Relaxed structures: P63mc GaN(10-10) on Fdd2 PdF4(010)

3 cells of GaN(10-10) on 2 of PdF4(010), with [0001] along [101]; the film is strained by +4.5% and −1.7% in the plane and −0.6% along its normal. The learned potential PET-MAD placed the film on the substrate, for up to three pairs of terminations. DFT then relaxed up to 6 Å on each side of the interface, with the rest of the substrate held and the rest of the film rigid, and the same atoms of each slab alone.

The interface (80 F, 42 Ga, 42 N and 20 Pd atoms), relaxed in r2SCAN+rVV10:
184
Lattice="5.3388 0 0 -0.5062 9.5214 0 0 0 56" pbc="T T F"
F 4.851 2.57 6.501
F 1.929 7.331 6.501
F 2.285 2.543 7.131
F 4.701 7.304 7.131
Pd 3.862 2.267 8.03
Pd 0.94 7.028 8.03
F 4.055 4.003 8.607
F 1.133 8.763 8.607
F 0.221 1.687 8.93
F 2.638 6.448 8.93
F 2.851 1.696 9.643
F 1.441 4.046 9.558
F -0.071 6.456 9.643
F 3.857 8.807 9.558
Pd 1.182 2.438 10.434
Pd 3.598 7.198 10.434
F 4.938 3.014 11.193
F 2.015 7.775 11.193
F 1.03 0.63 11.3
F 3.446 5.39 11.3
F 3.743 0.602 11.985
F 2.234 3.018 11.961
F 0.821 5.363 11.985
F 4.651 7.779 11.961
Pd 5.295 0.071 12.817
Pd 2.373 4.831 12.817
F 0.198 1.707 13.65
F 4.052 4.124 13.663
F 2.614 6.468 13.65
F 1.129 8.885 13.663
F 2.867 1.707 14.343
F 1.382 4.124 14.33
F -0.055 6.468 14.343
F 3.799 8.885 14.33
Pd 2.626 0.071 15.176
Pd 5.042 4.831 15.176
F 1.058 0.596 16.01
F 4.913 3.014 16.023
F 3.474 5.357 16.01
F 1.991 7.775 16.023
F 3.705 0.634 16.69
F 2.266 2.976 16.702
F 0.783 5.395 16.69
F 4.682 7.737 16.702
Pd 3.834 2.451 17.536
Pd 0.912 7.212 17.536
F 0.174 1.744 18.382
F 4.075 4.087 18.369
F 2.59 6.504 18.382
F 1.153 8.848 18.369
F 2.843 1.744 19.049
F -0.079 6.504 19.049
F 1.406 4.087 19.062
F 3.822 8.848 19.062
Pd 1.165 2.451 19.895
Pd 3.581 7.212 19.895
F 1.036 0.634 20.741
F 4.935 2.976 20.729
F 3.452 5.395 20.741
F 2.013 7.737 20.729
F 3.727 0.596 21.421
F 2.244 3.014 21.408
F 0.805 5.357 21.421
F 4.66 7.775 21.408
Pd 5.295 0.071 22.255
Pd 2.373 4.831 22.255
F 0.198 1.707 23.088
F 4.052 4.124 23.101
F 2.614 6.468 23.088
F 1.129 8.885 23.101
F 2.867 1.707 23.78
F 1.382 4.124 23.768
F -0.055 6.468 23.78
F 3.799 8.885 23.768
Pd 2.626 0.071 24.614
Pd 5.042 4.831 24.614
F 1.948 7.776 25.429
F 1.077 0.608 25.463
F 4.92 3.03 25.487
F 3.494 5.357 25.47
F 3.679 0.617 26.136
F 0.753 5.407 26.152
F 2.26 3.068 26.317
F 4.688 7.807 26.302
Pd 3.849 2.415 27.028
Pd 0.96 7.214 26.994
F 2.765 6.667 27.621
F 0.124 1.612 27.902
F 1.246 8.808 27.902
F 4.197 4.087 27.964
F 2.84 1.743 28.568
F 0.09 6.572 28.613
Pd 3.678 5.711 29.072
Pd 1.142 2.195 29.475
F 2.08 4.874 29.581
F 3.544 7.288 30.521
F 4.809 2.177 30.607
F 4.583 4.772 30.593
F 2.32 2.729 30.973
F 0.989 6.932 31.008
Ga 4.108 3.588 32.066
N 0.926 0.44 32.31
Ga 3.911 6.84 32.261
Ga 4.433 0.536 32.38
N 0.541 6.829 32.384
N 0.603 3.627 32.63
Ga 1.581 2.049 33.005
N 3.525 2.041 33.135
Ga 1.377 5.226 33.146
N 3.31 5.201 33.051
N 3.171 8.424 33.107
Ga 1.217 8.501 33.136
Ga 4.225 2.099 34.947
Ga 4.029 5.237 34.905
N 0.861 2.063 34.97
N 0.672 5.258 34.982
N 0.518 8.403 34.975
Ga 3.879 8.434 34.96
Ga 1.628 0.502 35.849
Ga 1.448 3.67 35.846
N 3.436 3.654 35.848
N 3.273 6.813 35.837
N 3.613 0.477 35.853
Ga 1.291 6.855 35.864
N 0.94 0.479 37.677
Ga 4.291 0.502 37.675
N 0.771 3.652 37.677
Ga 4.122 3.676 37.675
N 0.602 6.826 37.677
Ga 3.953 6.85 37.675
Ga 1.537 2.087 38.589
N 3.525 2.067 38.587
N 3.356 5.241 38.587
Ga 1.368 5.261 38.589
Ga 1.2 8.435 38.589
N 3.187 8.414 38.587
N 0.855 2.065 40.418
Ga 4.207 2.089 40.416
N 0.686 5.239 40.418
Ga 4.038 5.263 40.416
N 0.518 8.413 40.418
Ga 3.869 8.437 40.416
Ga 1.622 0.5 41.329
N 3.609 0.48 41.328
Ga 1.453 3.674 41.329
N 3.44 3.654 41.328
Ga 1.284 6.848 41.329
N 3.272 6.827 41.328
N 0.94 0.479 43.158
Ga 4.291 0.502 43.157
N 0.771 3.652 43.158
Ga 4.122 3.676 43.157
N 0.602 6.826 43.158
Ga 3.953 6.85 43.157
Ga 1.537 2.087 44.07
N 3.525 2.067 44.068
N 3.356 5.241 44.068
Ga 1.368 5.261 44.07
Ga 1.2 8.435 44.07
N 3.187 8.414 44.068
N 0.846 2.065 45.902
Ga 4.189 2.092 45.908
N 0.678 5.239 45.902
Ga 4.021 5.266 45.908
N 0.509 8.412 45.902
Ga 3.852 8.44 45.908
Ga 1.639 0.502 46.757
N 3.609 0.484 46.802
Ga 1.471 3.675 46.757
N 3.441 3.658 46.802
Ga 1.302 6.849 46.757
N 3.272 6.832 46.802
N 0.908 0.466 48.66
Ga 4.261 0.507 48.721
N 0.74 3.64 48.66
Ga 4.093 3.681 48.721
N 0.571 6.814 48.66
Ga 3.924 6.855 48.721
Ga 1.7 2.09 49.247
Ga 1.531 5.264 49.247
Ga 1.363 8.438 49.247
N 3.501 2.069 49.493
N 3.332 5.242 49.493
N 3.163 8.416 49.493

The strained slab of P63mc GaN(10-10) alone (42 Ga and 42 N atoms), relaxed in r2SCAN+rVV10:
84
Lattice="5.3388 0 0 -0.5062 9.5214 0 0 0 30.24" pbc="T T F"
N 0.913 0.449 6.507
N 0.744 3.622 6.506
N 0.576 6.796 6.506
Ga 4.451 0.466 6.74
Ga 4.282 3.64 6.74
Ga 4.114 6.813 6.74
N 3.491 2.016 7.334
Ga 1.505 2.062 7.267
Ga 1.337 5.236 7.267
N 3.322 5.19 7.334
Ga 1.168 8.41 7.267
N 3.154 8.364 7.334
N 0.853 2.037 9.193
Ga 4.222 2.054 9.231
N 0.684 5.21 9.193
Ga 4.053 5.227 9.231
N 0.515 8.384 9.193
Ga 3.884 8.401 9.231
N 3.597 0.443 10.092
Ga 1.601 0.472 10.082
Ga 1.432 3.645 10.082
N 3.429 3.617 10.092
Ga 1.263 6.819 10.082
N 3.26 6.79 10.092
N 0.936 0.446 11.924
Ga 4.287 0.47 11.922
N 0.767 3.62 11.924
Ga 4.119 3.643 11.922
N 0.599 6.794 11.924
Ga 3.95 6.817 11.922
N 3.521 2.034 12.834
Ga 1.534 2.055 12.836
Ga 1.365 5.229 12.836
N 3.353 5.208 12.834
Ga 1.196 8.402 12.836
N 3.184 8.382 12.834
N 0.852 2.033 14.665
Ga 4.203 2.057 14.663
N 0.683 5.207 14.665
Ga 4.034 5.23 14.663
N 0.514 8.38 14.665
Ga 3.866 8.404 14.663
N 3.606 0.447 15.575
Ga 1.618 0.468 15.576
Ga 1.45 3.642 15.576
N 3.437 3.621 15.575
Ga 1.281 6.816 15.576
N 3.268 6.795 15.575
N 0.936 0.446 17.405
Ga 4.287 0.47 17.404
N 0.767 3.62 17.405
Ga 4.119 3.643 17.404
N 0.599 6.794 17.405
Ga 3.95 6.817 17.404
N 3.521 2.034 18.315
Ga 1.534 2.055 18.317
Ga 1.365 5.229 18.317
N 3.353 5.208 18.315
Ga 1.196 8.402 18.317
N 3.184 8.382 18.315
N 0.843 2.032 20.149
N 0.674 5.206 20.149
N 0.506 8.38 20.149
Ga 4.186 2.06 20.155
Ga 4.018 5.233 20.155
Ga 3.849 8.407 20.155
Ga 1.636 0.469 21.004
N 3.606 0.452 21.049
Ga 1.467 3.643 21.004
N 3.437 3.625 21.049
Ga 1.299 6.817 21.004
N 3.269 6.799 21.049
N 0.905 0.434 22.907
N 0.736 3.608 22.907
N 0.568 6.782 22.907
Ga 4.258 0.475 22.968
Ga 4.09 3.648 22.968
Ga 3.921 6.822 22.968
Ga 1.697 2.058 23.494
Ga 1.528 5.231 23.494
Ga 1.359 8.405 23.494
N 3.497 2.036 23.74
N 3.328 5.21 23.74
N 3.16 8.384 23.74
